Relaxed surfaces of VSi2 (P6422)

Miller indices refer to the conventional cell with roughly a = 4.5 Å, c = 6.3 Å. A slab's termination, or an adsorbate's site, needn't be the most stable one. Unless it was free, the lattice is the bulk crystal's, which may come from another functional.

A (11-21) slab (30 Si and 15 V atoms), relaxed in PBEsol:
45
Lattice="7.7712 0 0 3.8223 6.7662 0 0 0 23.8318" pbc="T T F"
Si 1.744 0.176 7.291
Si 6.837 4.662 7.395
V 8.165 2.442 7.48
Si 5.758 1.807 7.59
Si 4.399 4.34 7.588
V 10.967 6.502 7.736
Si 2.773 2.343 7.922
Si 9.236 4.672 7.88
V 4.081 0.08 8.075
Si 6.821 3.223 9.413
Si 8.196 0.959 9.519
V 5.553 5.49 9.487
V 4.431 2.637 9.718
Si 3.139 4.92 9.748
Si 5.821 0.359 9.794
V 9.235 3.108 10.11
Si 7.96 5.342 10.065
Si 2.779 0.862 10.151
V 6.855 1.72 11.589
Si 5.534 3.954 11.576
Si 4.214 6.239 11.575
Si 4.466 1.128 11.916
Si 3.167 3.354 11.916
V 9.615 5.621 11.916
V 6.598 6.106 12.243
Si 1.48 1.588 12.256
Si 7.911 3.861 12.256
Si 5.527 2.466 13.681
V 4.218 4.716 13.721
Si 6.849 0.158 13.767
Si 8.291 6.337 14.038
V 3.169 1.9 14.114
Si 9.588 4.148 14.084
V 7.905 2.326 14.345
Si 6.601 4.563 14.313
Si 1.483 0.108 14.419
V 5.567 0.948 15.757
Si 4.241 3.2 15.91
Si 10.627 5.484 15.952
V 8.182 4.877 16.096
Si 3.239 0.336 16.241
Si 1.702 2.766 16.244
Si 7.994 0.801 16.437
V 5.325 5.319 16.352
Si 6.633 3.03 16.541

A (10-11) slab (24 Si and 12 V atoms), relaxed in PBEsol:
36
Lattice="4.5231 0 0 2.2616 7.4348 0 0 0 27.9009" pbc="T T F"
Si 3.314 2.654 7.386
Si 2.236 0.373 7.892
V 1.048 2.602 8.436
Si 5.791 5.037 8.371
V 2.261 7.183 8.97
V 3.432 4.315 9.52
Si 3.358 1.824 9.59
Si 4.524 6.46 9.981
Si 1.156 1.179 10.601
Si 1.165 3.657 10.641
Si 2.272 5.776 11.169
V 3.382 0.466 11.722
Si 3.378 2.979 11.736
V 4.527 5.102 12.284
V 1.137 2.271 12.843
Si 3.366 7.221 12.85
Si 2.262 4.428 13.376
Si 5.673 6.552 13.945
Si 3.412 1.579 13.956
Si 4.523 3.703 14.525
Si 1.104 0.91 15.051
V 3.398 5.86 15.058
V 2.266 3.029 15.617
V 3.382 0.231 16.179
Si 5.639 5.153 16.165
Si 4.533 2.356 16.732
Si 3.427 4.475 17.26
Si 3.418 6.952 17.3
Si 2.262 1.671 17.92
Si 5.62 6.307 18.311
V 1.171 3.817 18.381
V 4.523 0.948 18.931
Si 3.529 3.094 19.53
V 3.31 5.529 19.465
Si 2.236 0.323 20.009
Si 5.576 5.478 20.515

A (0001) slab (12 Si and 6 V atoms), relaxed in PBEsol:
18
Lattice="4.5231 0 0 -2.2616 3.9171 0 0 0 25.0921" pbc="T T F"
Si -0.025 1.338 7.219
Si 2.286 2.579 7.219
V 2.262 0 7.355
Si 1.099 0.641 9.371
V -1.131 1.959 9.401
Si 1.162 3.276 9.371
Si 3.411 0.635 11.492
V 1.131 1.959 11.489
Si -1.149 3.282 11.492
V 2.262 0 13.604
Si 0.006 1.281 13.6
Si 2.255 2.636 13.6
Si 1.105 0.631 15.721
V -1.131 1.959 15.691
Si 1.157 3.286 15.721
V 1.131 1.959 17.737
Si 3.377 0.69 17.873
Si -1.115 3.227 17.873

A (10-14) slab (42 Si and 21 V atoms), relaxed in PBEsol:
63
Lattice="4.5231 0 0 0 16.8949 0 0 0 24.8263" pbc="T T F"
Si 3.332 0.582 7.197
Si 0.121 11.553 7.615
Si 3.446 5.196 7.788
V 1.078 16.618 7.847
V 2.316 10.59 8.206
Si 3.361 15.334 8.23
V 1.178 4.217 8.305
Si 0.032 9.212 8.544
Si 3.385 2.886 8.631
Si 1.042 14.204 8.731
Si 2.253 8.11 8.923
Si 1.109 1.79 9.014
V 3.335 12.911 9.292
V 0.041 6.81 9.449
V 3.361 0.505 9.745
Si 2.274 5.714 9.82
Si 1.079 11.819 9.816
Si 1.136 16.21 10.215
Si 3.439 10.594 10.322
Si 4.494 4.326 10.383
Si 3.36 15.004 10.696
V 1.146 9.432 10.8
V 2.255 3.118 10.878
Si 3.383 8.181 11.183
V 1.13 13.809 11.244
Si 0.028 1.941 11.332
Si 1.162 7.008 11.619
Si 3.418 12.605 11.763
Si 2.258 0.697 11.917
V 3.403 5.765 12.07
Si 1.114 11.404 12.267
V 4.507 16.414 12.413
Si 1.114 4.529 12.559
V 3.403 10.168 12.756
Si 2.258 15.236 12.909
Si 3.418 3.327 13.064
Si 1.162 8.924 13.208
Si 0.028 13.991 13.494
V 1.13 2.123 13.583
Si 3.383 7.752 13.644
V 2.255 12.814 13.949
V 1.146 6.501 14.027
Si 3.36 0.929 14.13
Si 4.494 11.606 14.443
Si 3.439 5.338 14.504
Si 1.136 16.617 14.612
Si 1.079 4.113 15.01
Si 2.274 10.218 15.006
V 3.361 15.428 15.082
V 0.041 9.122 15.377
V 3.335 3.021 15.534
Si 1.109 14.142 15.812
Si 2.253 7.822 15.904
Si 1.042 1.728 16.095
Si 3.385 13.046 16.196
Si 0.032 6.72 16.283
V 1.178 11.715 16.522
Si 3.361 0.598 16.597
V 2.316 5.343 16.62
Si 3.446 10.736 17.039
V 1.078 16.209 16.98
Si 0.121 4.38 17.211
Si 3.332 15.35 17.629

A (10-15) slab (54 Si and 27 V atoms), relaxed in PBEsol:
81
Lattice="4.5231 0 0 2.2616 20.5799 0 0 0 25.3936" pbc="T T F"
Si 3.468 19.728 7.332
Si 2.367 5.506 7.565
Si 5.585 11.506 7.585
V 5.741 18.746 7.803
Si 3.404 17.395 8.048
V 4.567 4.508 8.091
V 3.333 10.568 8.144
Si 2.29 3.117 8.339
Si 1.091 9.275 8.439
Si 5.701 16.27 8.391
Si 4.519 1.996 8.64
Si 3.298 8.107 8.87
V 3.369 15.033 8.907
V 2.324 0.663 9.093
Si 5.618 13.739 9.093
V 1.074 6.779 9.332
Si 3.348 12.557 9.424
Si 2.301 20.142 9.403
Si 3.343 5.655 9.77
Si 4.528 18.732 9.881
V 5.599 11.22 10.101
Si 1.179 4.395 10.193
V 2.269 17.508 10.292
Si 3.378 10.007 10.485
V 3.411 3.188 10.6
Si 4.527 16.281 10.615
Si 1.124 1.911 10.896
Si 1.081 8.768 10.876
Si 2.229 14.956 11.018
Si 3.429 0.708 11.296
V 3.37 7.536 11.346
V 4.506 13.738 11.395
V 3.416 20.029 11.672
Si 1.142 6.301 11.777
Si 2.278 12.528 11.782
Si 5.656 18.777 12.079
Si 3.366 5.073 12.185
Si 4.505 11.253 12.287
Si 3.441 17.543 12.437
V 1.142 3.802 12.576
V 2.231 10.043 12.697
V 5.665 16.284 12.818
Si 3.441 2.543 12.956
Si 4.505 8.832 13.107
Si 3.366 15.013 13.209
Si 1.133 1.309 13.315
Si 2.278 7.558 13.611
Si 5.666 13.784 13.617
V 3.416 0.057 13.722
V 4.506 6.348 13.999
V 3.37 12.55 14.048
Si 3.429 19.378 14.098
Si 2.229 5.13 14.376
Si 5.604 11.318 14.517
Si 5.647 18.175 14.498
Si 4.527 3.805 14.779
V 3.411 16.898 14.794
Si 3.378 10.079 14.909
V 2.269 2.578 15.101
Si 5.703 15.691 15.201
V 1.076 8.866 15.292
Si 4.528 1.354 15.512
Si 3.343 14.431 15.624
Si 3.348 7.529 15.969
Si 4.563 20.524 15.991
V 5.597 13.307 16.061
Si 1.095 6.347 16.3
V 2.324 19.423 16.301
V 3.369 5.053 16.487
Si 3.298 11.979 16.524
Si 4.519 18.09 16.754
Si 1.178 3.816 17.003
Si 5.614 10.811 16.954
Si 2.29 16.969 17.054
V 3.333 9.518 17.249
Si 3.404 2.691 17.346
V 4.567 15.578 17.302
V 1.217 1.34 17.591
Si 1.062 8.58 17.809
Si 2.367 14.58 17.829
Si 3.468 0.358 18.062

A (21-32) slab (48 Si and 24 V atoms), relaxed in PBEsol with the first 27 atoms held:
72
Lattice="7.7712 0 0 -2.506 10.7465 0 0 0 25.2664" pbc="T T F"
V -0.531 8.351 10.832
Si -2.258 10.139 10.808
Si 1.84 7.646 11.074
Si 1.592 1.61 11.302
Si 0.799 10.585 11.283
Si 3.156 9.896 11.483
Si 4.593 2.003 11.721
V 2.894 3.817 11.725
V 6.978 1.34 11.949
Si 4.197 6.025 12.149
V 5.923 4.237 12.172
Si 0.523 3.531 12.414
Si -0.518 6.471 12.624
Si 5.541 8.242 12.643
Si 1.84 5.782 12.824
Si 0.771 8.635 13.061
V -0.928 10.449 13.066
V 3.156 7.973 13.289
V 4.607 0.122 13.513
Si 2.88 1.91 13.489
Si 4.472 10.163 13.755
Si 5.937 2.356 13.964
Si 4.224 4.127 13.983
Si 0.523 1.667 14.164
Si -0.545 4.521 14.402
V 5.527 6.335 14.407
V 1.84 3.858 14.63
Si 0.337 3.199 7.407
Si 4.825 0.6 7.629
Si 3.288 3.66 7.683
V 1.566 5.387 7.872
V 5.586 2.899 8.003
Si -0.877 5.126 8.237
V 4.482 5.776 8.229
Si 2.882 7.61 8.151
Si 5.761 7.858 8.463
Si 4.33 9.836 8.661
Si 0.485 7.392 8.769
Si -0.441 10.338 8.999
V 0.281 1.321 9.1
V 1.882 9.581 9.284
V 3.315 1.75 9.517
Si 1.582 3.483 9.466
Si 5.707 1.042 9.787
Si 4.601 3.962 9.968
Si 2.88 5.73 10.011
Si 6.97 3.311 10.103
Si 5.897 6.116 10.336
V 4.201 7.936 10.42
V 0.512 5.461 10.597
Si -0.936 8.546 14.837
V 0.74 6.719 14.921
Si 3.127 6.075 15.106
Si 2.117 8.965 15.297
Si 2.878 0.03 15.361
Si 4.495 8.316 15.456
Si 5.86 0.378 15.67
V 4.18 2.226 15.769
V -2.017 10.509 15.937
V -0.499 2.531 16.189
Si 5.549 4.393 16.285
Si 1.848 2.005 16.445
Si 0.705 4.642 16.7
Si -0.927 6.665 16.725
Si 3.152 4.299 16.813
V 0.401 8.895 16.995
V 4.48 6.491 17.165
Si 2.07 7.118 17.176
V 3.433 9.195 17.431
Si 4.133 0.232 17.505
Si -1.953 8.694 17.736
Si 6.594 0.826 17.848

A (21-32) slab (48 Si and 24 V atoms), relaxed in PBEsol with the first 27 atoms held:
72
Lattice="7.7712 0 0 -2.506 10.7465 0 0 0 25.0759" pbc="T T F"
V 0.523 5.455 10.627
Si -2.258 10.139 10.827
V -0.531 8.351 10.85
Si 1.84 7.646 11.093
Si 1.592 1.61 11.321
Si 0.799 10.585 11.302
Si 3.156 9.896 11.502
Si 4.593 2.003 11.739
V 2.894 3.817 11.744
V 6.978 1.34 11.968
V 5.923 4.237 12.191
Si 4.197 6.025 12.168
Si 0.523 3.531 12.433
Si -0.518 6.471 12.643
Si 5.541 8.242 12.661
Si 1.84 5.782 12.843
Si 0.771 8.635 13.08
V -0.928 10.449 13.085
V 3.156 7.973 13.308
V 4.607 0.122 13.532
Si 2.88 1.91 13.508
Si 4.472 10.163 13.774
Si 5.937 2.356 13.983
Si 4.224 4.127 14.002
Si 0.523 1.667 14.183
Si -0.545 4.521 14.421
V 5.527 6.335 14.425
Si 2.088 1.395 7.335
Si 0.297 3.181 7.416
Si 4.413 0.768 7.503
Si 3.313 3.595 7.669
V 1.593 5.383 7.892
V 5.637 2.952 8.03
V 4.471 5.75 8.237
Si 2.9 7.632 8.174
Si -0.854 5.165 8.287
Si 5.736 7.863 8.468
Si 4.285 9.817 8.654
Si 0.496 7.387 8.787
Si -0.441 10.283 9.006
V 0.307 1.297 9.092
V 1.864 9.585 9.298
Si 1.586 3.51 9.494
V 3.304 1.786 9.584
Si 5.665 1.02 9.687
Si 4.608 3.963 9.987
Si 2.889 5.732 10.033
Si 6.979 3.292 10.131
Si 5.903 6.126 10.362
V 4.208 7.931 10.457
V 1.852 3.868 14.608
Si -0.929 8.545 14.842
V 0.74 6.725 14.943
Si 3.126 6.08 15.109
Si 2.149 9.007 15.311
Si 2.903 0.034 15.382
Si 4.5 8.32 15.452
V 4.193 2.221 15.765
Si 5.964 0.433 15.913
V -1.971 10.483 15.936
V -0.504 2.593 16.145
Si 5.54 4.388 16.302
Si 1.838 2.005 16.452
Si 0.721 4.66 16.687
Si -0.94 6.655 16.73
Si 3.15 4.287 16.8
V 0.408 8.876 16.99
V 4.469 6.501 17.165
Si 2.057 7.091 17.184
V 3.447 9.131 17.436
Si 4.147 0.2 17.475
Si -1.947 8.676 17.718

A (10-11) slab (24 Si and 12 V atoms), relaxed in PBEsol with the first 13 atoms held:
36
Lattice="4.5231 0 0 2.2616 7.4348 0 0 0 27.3109" pbc="T T F"
Si 2.262 5.771 11.199
V 3.392 0.485 11.731
Si 3.369 2.971 11.719
V 4.523 5.098 12.286
V 1.131 2.275 12.841
Si 3.369 7.225 12.852
Si 2.262 4.424 13.372
Si 5.678 6.551 13.939
Si 3.416 1.58 13.962
Si 4.523 3.707 14.529
Si 1.107 0.907 15.049
V 3.392 5.856 15.06
V 2.262 3.034 15.615
Si 3.38 3.151 7.295
Si 3.368 5.582 7.327
Si 2.183 0.433 7.893
Si 5.673 4.987 8.305
V 1.12 2.589 8.444
V 2.247 7.132 8.96
Si 3.406 1.889 9.468
V 3.411 4.363 9.594
Si 4.545 6.487 9.999
Si 1.174 1.187 10.582
Si 1.165 3.663 10.625
V 3.398 0.224 16.197
Si 5.634 5.176 16.216
Si 4.531 2.355 16.712
Si 3.425 4.472 17.241
Si 3.435 6.925 17.3
Si 2.25 1.647 17.912
V 1.153 3.789 18.363
Si 5.625 6.226 18.547
V 4.515 0.943 18.878
V 3.363 5.54 19.404
Si 3.48 3.103 19.486
Si 2.19 0.341 19.959

A (10-15) slab (54 Si and 27 V atoms), relaxed in PBEsol with the first 30 atoms held:
81
Lattice="4.5231 0 0 2.2616 20.5799 0 0 0 25.1805" pbc="T T F"
Si 4.523 16.282 10.684
Si 1.107 1.902 10.897
Si 1.107 8.788 10.888
Si 2.262 14.987 11.102
Si 3.416 0.685 11.289
V 3.392 7.532 11.294
V 4.523 13.771 11.494
Si 1.155 6.277 11.699
V 3.392 20.01 11.694
Si 2.262 12.554 11.886
Si 3.369 5.06 12.091
Si 5.63 18.754 12.1
Si 4.523 11.259 12.304
V 1.131 3.804 12.496
Si 3.416 17.537 12.492
V 2.262 10.043 12.697
Si 3.416 2.549 12.901
V 5.654 16.282 12.897
Si 4.523 8.827 13.089
Si 1.107 1.332 13.294
Si 3.369 15.026 13.302
Si 2.262 7.532 13.507
V 3.392 0.076 13.699
Si 5.678 13.809 13.695
V 4.523 6.315 13.9
V 3.392 12.554 14.1
Si 3.416 19.401 14.104
Si 2.262 5.099 14.292
Si 5.63 11.298 14.505
Si 5.63 18.184 14.497
Si 3.456 19.685 7.339
Si 3.472 13.067 7.413
Si 2.338 5.476 7.522
Si 5.643 11.689 7.672
V 5.729 18.715 7.826
V 4.544 4.463 8.029
Si 3.4 17.371 8.088
V 3.362 10.646 8.188
Si 2.284 3.077 8.287
Si 1.116 9.378 8.42
Si 5.691 16.252 8.442
Si 4.519 1.962 8.618
Si 3.306 8.117 8.808
V 3.373 14.991 8.932
V 2.315 0.636 9.088
Si 5.627 13.814 9.091
V 1.079 6.809 9.283
Si 2.293 20.115 9.415
Si 3.356 5.667 9.692
Si 3.366 12.517 9.719
Si 4.518 18.714 9.901
Si 1.184 4.385 10.113
V 5.644 11.256 10.125
V 2.26 17.505 10.338
V 3.408 3.174 10.545
Si 3.417 9.974 10.493
Si 4.551 3.777 14.709
Si 3.409 10.08 14.903
V 3.389 16.919 14.856
V 2.297 2.531 15.178
V 1.112 8.847 15.257
Si 5.698 15.695 15.279
Si 4.536 1.257 15.554
Si 3.349 14.413 15.7
Si 3.357 7.521 15.845
Si 4.615 20.503 16.029
V 5.603 13.276 16.112
Si 1.112 6.408 16.178
V 2.321 19.33 16.258
V 3.401 5.066 16.399
Si 3.327 11.944 16.557
Si 4.522 18.078 16.78
Si 1.14 4.048 16.886
Si 5.642 10.777 16.945
Si 2.296 16.969 17.126
V 3.362 9.454 17.219
V 1.495 1.675 17.405
Si 3.71 2.657 17.406
V 4.557 15.576 17.369
Si 1.094 8.566 17.802
Si 2.349 14.581 17.887

A (10-13) slab (36 Si and 18 V atoms), relaxed in PBEsol with the first 21 atoms held:
54
Lattice="4.5231 0 0 2.2616 13.3427 0 0 0 25.9939" pbc="T T F"
Si 5.678 7.875 10.99
Si 5.63 12.323 10.99
Si 4.523 2.865 11.293
V 3.392 6.713 11.615
V 3.392 11.161 11.615
Si 2.262 1.666 11.938
Si 1.107 5.551 12.24
Si 5.678 9.999 12.24
V 4.523 0.541 12.543
Si 3.416 4.425 12.846
Si 3.369 8.873 12.846
Si 4.523 12.757 13.148
V 1.131 3.263 13.47
V 5.654 7.711 13.47
Si 2.262 11.559 13.793
Si 3.369 2.101 14.095
Si 3.416 6.549 14.095
V 4.523 10.433 14.398
Si 1.155 0.975 14.701
Si 1.107 5.423 14.701
Si 2.262 9.308 15.003
Si 3.375 1.108 7.266
Si 3.354 5.753 7.365
V 1.112 0.322 7.984
V 1.112 4.806 8.008
Si 2.304 8.542 8.272
Si 3.355 3.527 8.466
Si 5.668 12.425 8.512
V 4.532 7.395 8.888
Si 1.08 2.478 8.98
Si 3.342 11.326 9.081
Si 2.261 6.348 9.429
V 3.362 1.285 9.807
V 5.656 10.164 9.78
Si 4.483 5.096 10.095
Si 3.407 9.041 10.325
Si 1.145 0.12 10.377
V 2.245 3.971 10.698
V 3.392 4.24 15.279
V 5.656 13.16 15.279
Si 4.554 8.013 15.721
Si 1.164 3.129 15.906
Si 3.407 11.984 16.141
V 2.314 6.975 16.245
Si 3.324 1.947 16.532
Si 5.668 10.909 16.656
Si 4.518 5.775 16.957
V 3.436 9.629 17.073
V 1.039 0.916 17.151
Si 2.27 4.71 17.476
Si 5.699 8.703 17.711
Si 5.54 13.127 17.809
V 4.532 3.42 17.974
Si 2.341 2.481 18.678

A (11-25) slab (60 Si and 30 V atoms), relaxed in PBEsol:
90
Lattice="7.8343 0 0 3.9171 12.9537 0 0 0 24.8803" pbc="T T F"
Si 3.381 2.943 7.288
Si 8.541 2.975 7.388
V 5.891 3.052 7.437
Si 6.374 7.066 7.45
Si 9.123 7.001 7.55
V 3.862 7.073 7.567
Si 8.481 10.933 7.647
Si 11.141 11.051 7.629
V 5.888 11.022 7.764
Si 7.129 1.026 8.336
Si 4.551 1.078 8.319
Si 2.554 5.03 8.421
Si 5.157 5.114 8.42
V 1.953 1.08 8.478
V 7.773 5.042 8.591
Si 7.213 9.041 8.648
Si 4.578 9.084 8.661
V 9.823 9.03 8.804
Si 7.248 12.098 9.408
Si 4.546 12.033 9.477
V 9.799 12.039 9.559
Si 1.291 3.088 9.695
V 3.902 3.105 9.737
Si 6.554 3.064 9.705
Si 3.269 7.028 9.883
V 5.879 7.082 9.898
Si 8.458 7.084 9.853
V 5.878 10.047 10.601
Si 8.469 10.041 10.588
Si 3.298 10.081 10.576
Si 2.656 1.109 10.798
Si 5.19 1.126 10.761
V 7.846 1.101 10.78
Si 4.583 5.126 10.912
V 1.975 5.071 10.965
Si 7.201 5.064 10.971
Si 4.56 8.088 11.72
Si 7.198 8.125 11.7
V 9.793 8.103 11.692
Si 5.21 12.081 11.876
V 7.857 12.089 11.863
Si 10.488 12.084 11.897
Si 3.286 3.119 12.113
V 5.876 3.132 12.084
Si 8.476 3.14 12.072
Si 3.286 6.129 12.767
V 5.876 6.117 12.797
Si 8.476 6.108 12.808
V 3.94 10.113 13.017
Si 6.571 10.118 12.983
Si 9.128 10.121 13.004
V 1.959 1.145 13.188
Si 7.198 1.124 13.181
Si 4.56 1.16 13.16
V 1.975 4.177 13.916
Si 7.201 4.184 13.909
Si 4.583 4.122 13.969
Si 2.656 8.139 14.082
Si 5.19 8.122 14.119
V 7.846 8.147 14.1
Si 7.216 12.121 14.304
Si 4.552 12.16 14.292
V 9.795 12.155 14.28
Si 3.269 2.22 14.997
V 5.879 2.166 14.983
Si 8.458 2.164 15.027
V 3.902 6.143 15.144
Si 6.554 6.184 15.175
Si 9.125 6.16 15.185
V 5.882 10.163 15.321
Si 8.463 10.169 15.404
Si 3.331 10.104 15.472
V 1.988 0.218 16.076
Si 4.578 0.164 16.219
Si 7.213 0.207 16.232
V 7.773 4.206 16.289
V 9.787 8.168 16.402
Si 5.157 4.134 16.46
Si 2.554 4.219 16.46
Si 7.129 8.222 16.544
Si 4.551 8.171 16.561
V 9.805 11.18 17.117
Si 4.563 11.269 17.233
Si 1.288 2.247 17.33
V 3.862 2.175 17.314
Si 7.224 11.151 17.251
Si 6.374 2.182 17.431
V 5.891 6.196 17.443
Si 8.541 6.273 17.492
Si 3.381 6.305 17.592

A (10-12) slab (30 Si and 15 V atoms), relaxed in PBEsol:
45
Lattice="4.5231 0 0 0 10.0652 0 0 0 26.8737" pbc="T T F"
Si 1.099 9.527 7.379
Si 0.064 2.327 7.759
Si 1.081 5.055 8.11
V 3.383 8.691 8.182
V 2.278 1.314 8.605
Si 1.12 7.491 8.797
V 3.365 4.157 8.977
Si 0.004 0.386 9.32
Si 3.391 6.522 9.484
Si 1.133 3.175 9.737
Si 2.229 9.321 10.185
Si 3.431 2.174 10.585
V 1.108 5.513 10.594
V 4.519 8.31 10.953
V 1.15 1.122 11.397
Si 3.408 4.509 11.38
Si 2.303 7.314 11.723
Si 3.381 0.094 12.208
Si 1.102 3.477 12.196
Si 0.005 6.294 12.635
V 3.385 2.45 13.041
Si 1.16 9.147 13.005
V 2.262 5.29 13.437
V 3.385 8.129 13.832
Si 1.16 1.433 13.869
Si 0.005 4.285 14.239
Si 3.381 0.421 14.666
Si 1.102 7.102 14.678
Si 2.303 3.265 15.151
Si 3.408 6.071 15.494
V 1.15 9.458 15.477
V 4.519 2.27 15.921
V 1.108 5.066 16.28
Si 3.431 8.405 16.289
Si 2.229 1.258 16.689
Si 1.133 7.405 17.136
Si 3.391 4.058 17.39
Si 0.004 0.129 17.554
V 3.365 6.423 17.897
Si 1.12 3.089 18.077
V 2.278 9.265 18.269
V 3.383 1.889 18.692
Si 1.081 5.525 18.764
Si 0.064 8.253 19.115
Si 1.099 1.052 19.495
